Relaxed structures from a DFT study of interstitial H in amorphous In-Ga oxide (In:Ga = 3:1)

They can include metastable forms and reference structures, such as a clean host or a free molecule. Learned potentials proposed many of the starting structures, and made any amorphous part.

A periodic cell (Ga18HIn54O108, charge +1), relaxed in HSE06:
181
Lattice="13.272 0 0 0 13.272 0 0 0 13.272" pbc="T T T"
O 5.856 2.364 0.111
O 8.663 7.394 0.075
O 8.509 4.811 0.216
O 5.161 12.875 0.219
O 9.202 9.888 0.274
O 3.243 2.262 0.408
O 3.658 5.146 0.35
O 11.476 2.696 0.503
O 1.093 6.962 0.51
O 3.532 10.459 0.746
In 12.2 0.463 0.788
O 5.859 7.214 0.781
Ga 12.73 10.645 0.939
In 9.539 11.789 0.981
Ga 7.401 6.14 1.105
In 6.852 0.745 1.237
In 12.736 4.196 1.206
O 6.324 10.318 1.208
O 11.301 5.779 1.295
In 4.692 3.653 1.427
In 12.574 7.551 1.418
In 9.657 2.653 1.46
O 1.496 3.984 1.617
Ga 9.16 8.596 1.62
O 6.424 4.683 1.928
In 4.928 8.893 1.913
In 2.016 1.88 2.04
O 11.382 11.354 1.971
In 4.169 12.07 1.957
In 2.305 5.994 2.072
O 0.105 9.449 2.193
O 10.873 8.361 2.306
O 0.28 0.744 2.382
O 10.661 0.969 2.405
O 7.997 1.882 2.567
O 8.49 6.82 2.556
O 3.157 7.941 2.589
Ga 10.098 5.851 2.703
O 8.375 12.252 2.654
O 5.691 0.075 2.848
O 9.373 4.176 2.894
O 2.887 0.107 3.059
O 3.702 2.802 3.051
O 12.261 3.69 3.136
O 0.479 6.65 3.136
O 8.28 9.318 3.128
In 6.936 10.929 3.288
O 4.848 10.694 3.443
In 7.443 3.724 3.458
O 3.781 5.399 3.496
In 11.623 10.07 3.643
In 12.144 1.753 3.748
O 5.902 7.97 3.658
In 1.525 8.712 3.732
O 2.042 10.776 3.913
In 9.115 0.36 3.982
In 1.063 12.681 4.054
In 4.674 1.286 4.186
Ga 7.687 7.862 4.18
In 12.874 5.13 4.44
O 10.814 6.097 4.412
O 5.934 3.099 4.692
Ga 3.466 3.968 4.668
In 4.405 7.003 4.694
O 12.519 11.791 4.74
O 0.477 1.198 4.954
O 1.562 4.344 4.969
O 10.758 1.05 5.112
O 13.12 9.114 5.06
O 10.424 9.325 5.147
In 3.645 11.311 5.122
O 7.875 6.133 5.169
O 7.708 0.972 5.38
O 2.579 7.726 5.472
O 9.694 11.976 5.476
O 3.321 2.316 5.605
Ga 9.534 5.378 5.604
O 7.08 11.044 5.552
O 9.061 3.631 5.729
O 4.63 13.085 5.731
O 7.958 8.68 5.906
O 12.245 3.566 5.974
In 11.517 7.803 5.962
Ga 9.033 10.294 6.002
Ga 11.334 12.623 6.076
In 1.046 2.643 6.247
O 3.868 5.157 6.207
O 13.037 6.344 6.211
Ga 0.251 10.548 6.218
O 1.628 11.882 6.229
In 7.209 2.798 6.41
In 6.638 12.881 6.426
In 1.855 5.867 6.476
O 5.502 7.413 6.504
O 4.259 10.008 6.519
In 10.575 2.408 6.725
Ga 6.989 6.38 6.827
In 6.225 9.411 6.827
O 10.36 6.192 7.04
O 6.529 4.608 7.316
O 12.166 11.295 7.261
In 3.907 1.354 7.43
In 2.961 8.744 7.44
O 11.507 0.64 7.493
H 8.764 0.921 7.634
O 5.985 1.552 7.587
In 12.236 4.942 7.686
O 1.083 9.644 7.712
O 0.998 4.211 7.766
Ga 4.731 4.635 7.808
O 1.748 1.408 7.86
O 8.708 1.843 7.91
O 9.314 10.408 7.905
O 11.396 8.544 7.961
In 1.571 12.6 8.147
O 1.915 7.009 8.183
O 3.821 3.205 8.447
O 10.842 3.611 8.404
O 7.782 6.984 8.365
O 7.032 12.55 8.433
Ga 11.141 10.375 8.521
O 3.604 12.752 8.485
In 0.124 8.114 8.848
O 6.014 10.104 8.791
In 9.854 7.123 8.918
O 4.864 5.81 9.222
In 1.908 3.139 9.346
O 12.178 6.337 9.273
O 3.76 8.543 9.37
In 11.719 0.409 9.494
In 7.066 1.332 9.457
In 8.604 11.573 9.535
In 5.216 11.99 9.481
O 10.761 11.792 9.738
O 0.421 12.544 9.931
In 9.665 3.608 10.032
In 3.04 6.615 9.97
O 0.066 1.995 10.107
In 6.818 6.08 10.054
O 12.37 9.615 10.077
Ga 5.291 9.104 10.175
O 7.654 3.174 10.336
O 8.961 5.742 10.432
O 8.464 0.16 10.469
O 5.528 0.491 10.601
O 1.963 4.883 10.629
O 9.832 8.528 10.584
O 1.012 7.484 10.719
O 10.622 1.662 10.801
O 6.483 7.978 10.993
O 2.765 2.254 11.106
In 13.075 5.788 11.099
O 7.636 10.664 11.147
In 1.328 0.702 11.334
O 11.111 4.443 11.326
O 4.855 10.699 11.254
In 0.065 10.985 11.328
Ga 11.446 8.682 11.444
O 1.909 10.103 11.669
In 12.202 2.712 11.772
O 6.07 5.23 11.875
O 3.704 7.386 11.887
In 8.211 8.841 11.893
O 2.909 12.813 11.9
Ga 9.311 0.654 11.986
In 4.352 1.12 12.195
O 11.702 7.038 12.206
Ga 3.312 11.091 12.313
In 7.257 3.54 12.373
In 9.962 5.869 12.423
In 1.892 8.236 12.448
O 0.215 4.338 12.508
In 2.249 3.828 12.555
In 6.474 11.408 12.701
Ga 4.893 6.336 12.77
O 12.412 9.536 12.764
O 0.343 1.527 12.899
O 10.627 12.999 12.912
O 8.687 2.099 12.957
O 0.085 12.02 13.18
O 7.957 12.807 13.22

A periodic cell (Ga18HIn54O108, charge -1), relaxed in r2SCAN:
181
Lattice="13.272 0 0 0 13.272 0 0 0 13.272" pbc="T T T"
O 5.853 2.502 0.081
O 8.655 7.381 0.115
O 7.95 12.816 0.124
O 5.125 13.026 0.291
O 3.258 2.31 0.423
O 11.382 2.796 0.431
O 8.556 4.771 0.392
O 3.621 5.216 0.429
O 9.144 9.931 0.426
O 1.075 6.968 0.507
In 12.169 0.597 0.821
O 5.896 7.28 0.823
O 3.497 10.468 0.771
Ga 12.794 10.74 0.916
In 9.56 11.839 1.086
In 6.835 0.942 1.187
In 12.74 4.198 1.185
Ga 7.415 6.16 1.184
O 6.29 10.442 1.236
O 11.319 5.826 1.266
In 12.553 7.619 1.347
In 9.576 2.884 1.455
In 4.73 3.727 1.473
O 1.496 3.965 1.662
Ga 9.142 8.628 1.728
In 4.954 8.947 1.952
O 11.472 11.457 1.976
In 4.197 12.086 1.98
In 2.094 1.873 2.106
O 6.428 4.796 2.086
In 2.296 5.979 2.085
O 0.135 9.492 2.151
O 0.255 0.809 2.413
O 10.606 1.162 2.419
O 10.884 8.39 2.357
O 7.91 2.069 2.625
O 8.522 6.885 2.612
O 3.202 7.912 2.604
Ga 10.16 5.933 2.701
O 8.65 12.158 2.937
O 5.861 13.266 2.876
O 2.866 0.059 3.039
O 9.407 4.291 3.017
O 3.887 2.687 3.089
O 12.219 3.712 3.101
O 0.489 6.676 3.135
O 8.225 9.352 3.204
In 6.946 11.056 3.316
O 3.8 5.312 3.486
O 4.853 10.691 3.478
In 11.654 10.129 3.624
In 7.467 3.941 3.693
O 5.912 7.955 3.679
In 1.547 8.695 3.714
In 9.029 0.642 3.899
In 12.106 1.81 3.85
O 2.04 10.754 3.922
In 1.042 12.669 4.03
Ga 7.68 7.865 4.226
In 5.04 1.288 4.32
In 12.938 5.082 4.418
O 10.869 6.152 4.406
In 4.393 6.961 4.646
Ga 3.577 3.865 4.698
O 12.462 11.819 4.764
O 5.931 3.214 4.88
O 1.622 4.248 4.937
O 0.452 1.158 4.983
O 13.155 9.141 5.031
O 7.82 6.043 5.142
O 10.44 9.379 5.129
O 10.671 1.001 5.152
In 3.655 11.35 5.151
O 7.514 1.012 5.279
O 2.578 7.682 5.45
O 3.387 2.209 5.627
Ga 9.567 5.381 5.577
O 7.159 10.928 5.607
O 9.036 3.635 5.681
In 11.601 7.785 5.837
O 4.798 13.013 5.77
O 12.208 3.519 5.917
O 8.033 8.541 6.003
Ga 9.066 10.226 6.086
O 9.6 11.995 6.088
O 3.905 5.089 6.219
O 13.099 6.298 6.154
Ga 0.332 10.541 6.215
O 1.68 11.915 6.19
Ga 11.328 12.639 6.17
In 1.101 2.564 6.269
In 1.895 5.796 6.468
O 5.463 7.372 6.484
O 4.302 9.981 6.489
In 6.919 12.792 6.536
In 7.266 2.755 6.624
In 10.488 2.355 6.819
Ga 6.935 6.318 6.833
In 6.244 9.341 6.861
O 10.33 6.301 6.97
O 12.334 11.361 7.314
In 3.971 1.217 7.446
O 6.533 4.585 7.432
In 3.063 8.684 7.434
O 11.691 0.713 7.479
In 12.248 4.932 7.642
O 6.058 1.328 7.66
O 1.053 4.135 7.727
O 1.217 9.7 7.721
Ga 4.715 4.574 7.848
O 11.674 8.604 7.782
O 1.802 1.325 7.899
O 8.717 2.076 8.052
O 9.414 9.925 8.068
O 2.015 6.975 8.152
In 1.586 12.503 8.179
O 10.944 3.594 8.442
O 7.634 7.004 8.387
O 3.886 3.096 8.469
In 9.635 7.726 8.511
Ga 11.326 10.356 8.511
O 7.221 12.302 8.53
O 3.642 12.629 8.522
In 0.244 8.103 8.827
O 5.996 9.959 8.835
O 12.572 6.262 9.145
O 4.807 5.793 9.227
In 1.942 3.093 9.346
O 3.721 8.532 9.43
In 11.738 0.468 9.49
In 7.277 1.07 9.454
In 5.298 11.877 9.502
O 10.862 11.801 9.646
In 8.774 11.287 9.769
In 9.489 3.534 9.859
H 10.189 6.942 9.944
In 3.014 6.599 10.028
O 0.432 12.557 9.961
O 0.06 1.995 10.126
In 6.714 6.072 10.105
O 12.373 9.565 10.056
Ga 5.233 9.064 10.288
O 7.556 2.874 10.4
O 8.582 13.196 10.621
O 5.663 0.297 10.72
O 2.036 4.826 10.652
O 10.576 1.687 10.811
O 8.5 5.253 10.842
O 1.065 7.491 10.761
O 9.684 9.313 10.813
O 2.763 2.21 11.113
In 12.993 5.857 11.09
O 6.444 7.943 11.093
O 11.076 4.533 11.188
O 7.374 10.652 11.199
O 4.755 10.665 11.294
In 0 11.001 11.305
In 1.284 0.69 11.425
Ga 11.29 8.814 11.46
In 12.153 2.817 11.707
O 1.849 10.139 11.678
O 5.906 5.21 11.944
O 3.727 7.472 11.938
O 2.906 12.85 11.976
Ga 9.341 0.7 12.051
In 4.375 1.177 12.145
In 8.076 8.919 12.086
O 11.574 7.145 12.16
In 7.314 3.661 12.284
Ga 3.25 11.111 12.336
In 9.892 5.842 12.369
O 0.2 4.42 12.502
In 1.896 8.284 12.49
In 2.241 3.832 12.574
In 6.387 11.583 12.71
O 12.381 9.59 12.783
O 0.315 1.667 12.928
Ga 4.87 6.4 12.851
O 8.596 2.077 13.04
O 10.642 13.024 12.969
O 0.109 12.121 13.129

A periodic cell (Ga18HIn54O108, charge -1), relaxed in HSE06:
181
Lattice="13.272 0 0 0 13.272 0 0 0 13.272" pbc="T T T"
O 5.851 2.473 0.097
O 8.638 7.391 0.101
O 7.932 12.8 0.128
O 8.532 4.785 0.345
O 5.125 12.996 0.276
O 3.247 2.308 0.412
O 11.4 2.791 0.433
O 3.624 5.198 0.446
O 9.119 9.927 0.445
O 1.06 6.973 0.557
In 12.187 0.548 0.813
O 5.874 7.248 0.846
O 3.535 10.507 0.804
Ga 12.757 10.692 0.916
In 9.547 11.83 1.077
In 6.836 0.915 1.198
In 12.734 4.205 1.162
Ga 7.408 6.143 1.18
O 11.362 5.84 1.307
O 6.304 10.398 1.261
In 9.612 2.79 1.452
In 4.729 3.707 1.454
In 12.598 7.594 1.518
O 1.482 3.984 1.625
Ga 9.159 8.607 1.727
In 4.95 8.944 1.963
O 11.447 11.427 1.972
In 4.207 12.11 2.005
In 2.071 1.895 2.08
O 6.434 4.744 2.079
In 2.301 5.987 2.101
O 0.147 9.508 2.191
O 0.288 0.788 2.393
O 10.654 1.102 2.415
O 10.901 8.436 2.361
O 7.974 1.977 2.622
O 8.536 6.859 2.592
O 3.192 7.94 2.612
Ga 10.143 5.87 2.689
O 5.801 0.075 2.865
O 8.595 12.157 2.9
O 9.397 4.229 2.958
O 2.901 0.114 3.07
O 3.806 2.765 3.078
O 12.263 3.69 3.093
O 0.511 6.676 3.185
O 8.244 9.317 3.217
In 6.966 10.994 3.337
O 3.771 5.366 3.523
O 4.881 10.724 3.494
In 7.48 3.817 3.638
O 5.907 7.972 3.691
In 1.579 8.739 3.743
In 11.665 10.154 3.65
In 12.137 1.788 3.817
In 9.082 0.555 3.941
O 2.086 10.793 3.928
In 1.077 12.684 4.051
Ga 7.677 7.854 4.239
In 4.865 1.296 4.271
In 12.915 5.065 4.429
O 10.861 6.117 4.387
Ga 3.512 3.91 4.701
In 4.39 6.994 4.669
O 12.497 11.845 4.746
O 5.966 3.119 4.834
O 0.491 1.188 4.958
O 1.597 4.27 4.962
O 13.184 9.164 5.048
O 10.723 1.027 5.142
O 10.466 9.354 5.129
O 7.831 6.088 5.157
In 3.68 11.345 5.173
O 7.676 0.993 5.374
O 2.583 7.706 5.473
O 3.376 2.245 5.629
Ga 9.555 5.405 5.578
O 7.148 10.961 5.621
O 9.043 3.66 5.673
In 11.625 7.79 5.844
O 4.772 13.042 5.758
O 12.224 3.525 5.937
O 9.666 11.971 5.937
O 8.027 8.59 6.004
Ga 9.089 10.231 6.073
O 3.88 5.101 6.232
O 13.088 6.292 6.153
O 1.689 11.902 6.224
Ga 11.362 12.648 6.152
In 1.077 2.58 6.282
Ga 0.349 10.534 6.26
In 1.881 5.82 6.478
O 5.472 7.39 6.479
O 4.299 9.964 6.494
In 6.858 12.819 6.527
In 7.275 2.748 6.594
In 10.473 2.361 6.81
Ga 6.92 6.313 6.83
O 10.328 6.341 6.948
In 6.248 9.361 6.866
O 12.329 11.364 7.304
In 3.976 1.247 7.447
O 6.511 4.575 7.374
O 11.659 0.716 7.48
In 3.058 8.694 7.464
O 6.055 1.348 7.646
In 12.259 4.92 7.644
O 1.059 4.138 7.741
Ga 4.713 4.576 7.842
O 11.691 8.619 7.781
O 1.217 9.682 7.753
O 1.808 1.34 7.891
O 8.706 2.131 8.069
O 9.422 9.95 8.053
O 2.012 6.981 8.165
In 1.621 12.532 8.192
O 10.922 3.618 8.416
O 7.624 7.003 8.371
O 3.885 3.103 8.468
In 9.61 7.742 8.451
Ga 11.327 10.366 8.512
O 7.215 12.326 8.521
O 3.665 12.651 8.508
In 0.229 8.092 8.843
O 5.97 9.991 8.827
O 12.566 6.249 9.136
O 4.822 5.79 9.222
In 7.274 1.09 9.443
In 1.956 3.099 9.352
O 3.736 8.512 9.441
In 11.746 0.462 9.481
In 5.308 11.908 9.518
O 10.843 11.823 9.613
In 9.48 3.534 9.838
In 8.769 11.307 9.78
H 10.174 7.076 9.925
In 3.022 6.586 10.027
O 0.455 12.534 9.961
O 0.054 1.98 10.119
In 6.707 6.101 10.111
O 12.379 9.584 10.059
Ga 5.24 9.092 10.284
O 7.587 2.857 10.441
O 8.556 13.207 10.622
O 5.626 0.358 10.673
O 2.113 4.803 10.656
O 10.587 1.668 10.799
O 8.5 5.279 10.759
O 1.035 7.444 10.765
O 9.688 9.4 10.846
O 2.753 2.192 11.114
In 12.904 5.855 11.09
O 6.447 7.967 11.087
O 11.045 4.503 11.197
O 7.357 10.662 11.206
O 4.749 10.68 11.295
In 0.047 10.976 11.318
In 1.282 0.691 11.408
Ga 11.282 8.83 11.452
In 12.143 2.798 11.702
O 1.866 10.101 11.739
Ga 9.343 0.705 12.034
O 5.924 5.214 11.95
O 3.695 7.427 11.952
O 2.882 12.834 11.983
In 4.36 1.148 12.146
O 11.487 7.13 12.076
In 8.09 8.934 12.08
In 7.297 3.637 12.301
In 9.825 5.851 12.308
Ga 3.259 11.105 12.365
O 0.197 4.41 12.46
In 1.859 8.226 12.481
In 2.243 3.84 12.564
O 12.402 9.558 12.768
In 6.392 11.536 12.757
O 0.285 1.626 12.902
Ga 4.862 6.38 12.859
O 8.603 2.067 13.043
O 10.62 13.03 12.983
O 0.079 12.078 13.14

A periodic cell (Ga18HIn54O108, charge -1), relaxed in r2SCAN:
181
Lattice="13.272 0 0 0 13.272 0 0 0 13.272" pbc="T T T"
O 8.614 7.301 0.111
O 5.888 2.368 0.205
O 8.605 4.74 0.244
O 9.046 9.829 0.326
O 5.226 12.943 0.321
O 3.286 2.282 0.43
O 3.709 5.165 0.361
O 11.442 2.716 0.484
O 1.178 6.828 0.466
O 3.516 10.434 0.75
In 12.191 0.543 0.828
O 5.866 7.234 0.827
Ga 12.708 10.643 0.91
In 9.553 11.726 0.917
Ga 7.417 6.108 1.142
In 12.777 4.155 1.219
In 7.013 0.743 1.262
O 11.324 5.679 1.272
In 12.572 7.451 1.305
O 6.266 10.381 1.289
In 9.651 2.863 1.492
In 4.746 3.686 1.476
O 1.544 3.977 1.647
Ga 9.082 8.585 1.682
O 0.26 9.291 1.814
In 4.91 8.904 1.948
In 2.048 1.882 2.047
O 6.489 4.694 2.01
O 11.345 11.248 2.032
In 4.198 12.065 1.959
In 2.34 5.988 2.074
O 10.773 8.063 2.282
O 0.296 0.772 2.433
O 10.695 1.075 2.449
O 8.374 12.364 2.547
O 8.397 6.911 2.615
O 8.043 1.989 2.659
Ga 10.171 6.119 2.692
O 3.16 7.934 2.655
O 5.811 0.019 2.925
O 9.404 4.403 2.935
O 2.941 0.109 3.074
O 3.761 2.783 3.081
O 12.298 3.68 3.147
O 0.482 6.658 3.133
O 8.282 9.431 3.198
In 6.911 11.071 3.303
O 3.833 5.38 3.49
O 4.811 10.702 3.496
In 7.526 3.822 3.63
In 1.411 8.716 3.65
O 5.887 8.018 3.702
In 9.136 0.448 3.927
In 12.154 1.784 3.863
In 11.324 10.382 3.897
O 1.985 10.763 3.897
In 1.094 12.708 4.026
In 4.772 1.292 4.217
Ga 7.67 7.919 4.207
In 12.873 5.135 4.45
O 10.862 6.158 4.46
Ga 3.501 3.959 4.681
In 4.37 7.033 4.691
O 5.97 3.103 4.805
O 12.585 11.879 4.803
O 0.516 1.185 5.007
O 1.583 4.354 4.959
O 13.005 9.185 4.986
O 10.259 9.149 5.125
In 3.607 11.327 5.138
O 9.916 11.78 5.064
O 10.738 1.02 5.181
O 7.878 6.149 5.191
O 7.837 0.968 5.481
O 2.532 7.748 5.474
O 3.328 2.315 5.619
O 9.046 3.611 5.602
Ga 9.555 5.356 5.553
O 7.139 11.094 5.553
O 4.656 13.087 5.756
O 12.222 3.53 5.947
Ga 8.98 10.313 5.938
In 11.514 7.789 5.973
O 7.889 8.678 5.971
Ga 11.315 12.612 6.117
O 3.884 5.171 6.203
O 13.044 6.351 6.247
Ga 0.25 10.559 6.207
In 1.069 2.654 6.268
O 1.669 11.865 6.253
In 1.862 5.87 6.482
O 5.449 7.43 6.543
In 6.68 12.918 6.492
In 7.273 2.825 6.563
O 4.239 10.07 6.588
In 10.46 2.348 6.822
Ga 7.002 6.461 6.848
In 6.183 9.431 6.879
O 10.349 6.023 7.086
O 12.115 11.221 7.242
In 3.936 1.354 7.436
O 6.548 4.692 7.394
In 2.95 8.729 7.438
O 11.483 0.595 7.518
O 6.012 1.501 7.619
In 12.248 4.891 7.697
O 1.04 9.599 7.669
O 9.395 10.839 7.685
O 1.038 4.213 7.774
Ga 4.732 4.671 7.814
O 1.77 1.418 7.888
O 11.217 8.534 7.965
O 8.688 2.284 8.112
O 1.915 6.997 8.2
In 1.618 12.594 8.18
O 3.857 3.216 8.449
O 7.759 7.101 8.397
O 11.146 3.387 8.534
O 6.986 12.479 8.496
O 3.65 12.771 8.507
Ga 11.072 10.417 8.615
In 0.094 8.098 8.849
In 9.849 7.025 8.922
O 6.061 10.061 8.868
O 4.824 5.821 9.255
O 12.188 6.339 9.272
In 7.219 1.23 9.439
In 1.942 3.124 9.369
O 3.732 8.576 9.383
In 11.797 0.583 9.517
In 8.478 11.374 9.565
In 5.189 11.968 9.564
In 9.566 3.495 9.851
H 9.705 10.038 9.936
O 11.309 11.881 9.949
In 6.793 6.005 10.032
In 3.016 6.647 10.016
O 0.669 12.582 10.001
O 12.313 9.466 10.084
O 0.087 2.01 10.172
Ga 5.26 9.081 10.245
O 8.873 5.517 10.288
O 8.648 0.003 10.408
O 7.586 3.029 10.475
O 1.981 4.873 10.644
O 5.656 0.419 10.704
O 1.054 7.49 10.734
O 10.57 1.721 10.87
O 9.814 7.927 10.916
O 6.41 7.884 11.04
O 2.82 2.243 11.122
In 13.102 5.801 11.124
O 11.136 4.553 11.247
O 7.414 10.538 11.21
O 4.695 10.663 11.279
In 12.925 11.187 11.261
In 1.37 0.701 11.454
Ga 11.414 8.642 11.496
In 12.17 2.793 11.769
O 1.607 10.177 11.808
O 6.106 5.231 11.939
O 3.716 7.462 11.923
In 8.134 8.762 11.941
Ga 9.311 0.609 12.002
O 2.961 12.848 12.079
In 4.435 1.144 12.239
In 9.969 5.92 12.337
Ga 3.124 11.065 12.331
In 7.292 3.507 12.436
O 11.9 7.113 12.401
O 0.241 4.335 12.522
In 1.869 8.285 12.509
In 2.284 3.837 12.58
O 11.856 9.938 12.683
In 6.366 11.408 12.736
Ga 4.927 6.388 12.77
O 10.656 12.992 12.938
O 0.379 1.626 12.975
O 8.631 1.961 13.114
O 7.97 12.721 13.133
O 0.053 12.104 13.252

A periodic cell (Ga18HIn54O108, charge -1), relaxed in HSE06:
181
Lattice="13.272 0 0 0 13.272 0 0 0 13.272" pbc="T T T"
O 0.021 12.07 -0.001
O 8.595 7.329 0.086
O 5.878 2.374 0.182
O 8.577 4.781 0.203
O 9.046 9.845 0.325
O 5.224 12.941 0.305
O 3.272 2.281 0.422
O 3.697 5.15 0.36
O 11.454 2.7 0.488
O 1.171 6.857 0.478
In 12.204 0.524 0.824
O 5.841 7.221 0.824
O 3.548 10.477 0.768
Ga 12.672 10.615 0.927
In 9.53 11.732 0.954
Ga 7.403 6.111 1.123
In 12.782 4.13 1.22
In 6.991 0.766 1.254
O 11.373 5.656 1.301
In 12.57 7.436 1.325
O 6.274 10.361 1.301
In 9.677 2.81 1.5
In 4.735 3.676 1.457
O 1.542 3.977 1.638
Ga 9.073 8.569 1.658
O 0.215 9.282 1.865
O 6.479 4.671 1.984
In 4.902 8.91 1.954
In 4.216 12.098 1.971
In 2.061 1.891 2.058
In 2.324 6 2.079
O 11.312 11.206 2.053
O 10.744 8.007 2.242
O 0.311 0.778 2.421
O 10.711 1.05 2.46
O 8.38 6.882 2.597
O 3.146 7.957 2.648
O 8.375 12.335 2.603
O 8.064 1.96 2.65
Ga 10.164 6.101 2.671
O 5.786 0.087 2.892
O 9.401 4.375 2.89
O 2.935 0.119 3.067
O 3.761 2.806 3.078
O 0.491 6.653 3.147
O 12.332 3.653 3.157
O 8.275 9.394 3.184
In 6.928 11.029 3.317
O 3.796 5.406 3.506
O 4.834 10.744 3.502
In 7.534 3.799 3.582
O 5.868 8.022 3.703
In 1.407 8.732 3.656
In 9.143 0.438 3.944
In 12.167 1.765 3.857
In 11.34 10.421 3.944
O 1.994 10.777 3.933
In 1.109 12.718 4.028
In 4.781 1.322 4.221
Ga 7.657 7.904 4.199
In 12.862 5.129 4.444
O 10.856 6.141 4.444
Ga 3.465 3.977 4.678
In 4.356 7.045 4.698
O 6.025 3.081 4.782
O 12.6 11.912 4.811
O 0.541 1.2 4.993
O 1.566 4.35 4.977
O 13.012 9.208 5
O 10.276 9.159 5.133
In 3.623 11.338 5.148
O 9.931 11.781 5.109
O 10.752 1.029 5.183
O 7.892 6.167 5.193
O 7.863 0.953 5.499
O 2.526 7.744 5.481
O 3.358 2.329 5.613
O 9.062 3.622 5.608
Ga 9.557 5.365 5.553
O 7.148 11.104 5.571
O 4.675 13.095 5.739
O 12.227 3.532 5.962
In 11.518 7.794 5.974
O 7.877 8.698 5.955
Ga 8.99 10.306 5.968
Ga 11.329 12.628 6.132
O 3.862 5.174 6.207
O 13.035 6.347 6.234
Ga 0.266 10.563 6.234
In 1.054 2.66 6.274
O 1.676 11.86 6.294
In 7.291 2.82 6.547
In 1.848 5.876 6.48
O 5.46 7.427 6.525
In 6.685 12.924 6.499
O 4.229 10.031 6.551
In 10.457 2.357 6.822
Ga 6.995 6.446 6.837
In 6.175 9.43 6.87
O 10.356 6.045 7.075
O 12.115 11.225 7.24
In 3.956 1.379 7.429
O 6.536 4.679 7.35
In 2.937 8.727 7.442
O 11.459 0.604 7.533
O 6.026 1.507 7.609
In 12.248 4.894 7.691
O 1.03 9.564 7.674
O 9.4 10.789 7.73
O 1.03 4.211 7.777
Ga 4.734 4.672 7.801
O 1.788 1.434 7.878
O 11.227 8.527 7.97
O 8.685 2.29 8.11
O 1.914 6.989 8.198
In 1.661 12.623 8.194
O 3.859 3.223 8.446
O 7.759 7.081 8.381
O 11.118 3.416 8.518
O 7.002 12.491 8.504
O 3.687 12.792 8.484
Ga 11.097 10.418 8.622
O 6.021 10.085 8.843
In 9.837 7.03 8.901
In 0.089 8.079 8.854
O 4.836 5.819 9.241
O 12.195 6.322 9.271
In 7.229 1.24 9.436
In 1.951 3.132 9.363
O 3.732 8.557 9.375
In 11.791 0.585 9.521
In 8.482 11.394 9.589
In 5.203 11.994 9.571
In 9.569 3.499 9.853
In 6.788 6.047 10.038
In 3.021 6.629 9.998
H 9.704 10.103 10.03
O 11.374 11.884 9.953
O 0.734 12.548 10.012
O 12.317 9.459 10.081
O 0.076 1.991 10.156
Ga 5.25 9.107 10.229
O 8.867 5.528 10.274
O 8.635 0.011 10.436
O 7.62 3.012 10.494
O 1.994 4.865 10.642
O 5.639 0.458 10.681
O 1.038 7.46 10.729
O 10.575 1.713 10.871
O 9.805 7.943 10.887
O 6.423 7.923 11.011
O 2.808 2.246 11.118
In 13.076 5.788 11.128
O 7.382 10.559 11.219
O 11.118 4.533 11.256
O 4.682 10.68 11.265
In 12.96 11.165 11.268
In 1.374 0.705 11.431
Ga 11.411 8.627 11.484
In 12.167 2.781 11.766
O 1.626 10.161 11.841
O 6.095 5.239 11.918
O 3.703 7.428 11.907
In 8.146 8.796 11.922
Ga 9.31 0.62 12.021
O 2.949 12.856 12.089
In 4.425 1.137 12.233
In 9.931 5.929 12.29
Ga 3.132 11.076 12.348
In 7.286 3.518 12.432
O 11.862 7.085 12.386
O 0.241 4.319 12.51
In 1.867 8.255 12.473
In 2.281 3.836 12.571
O 11.896 9.896 12.674
Ga 4.909 6.369 12.771
In 6.37 11.401 12.77
O 0.342 1.589 12.93
O 10.626 13 12.984
O 8.628 1.979 13.12
O 7.955 12.73 13.177
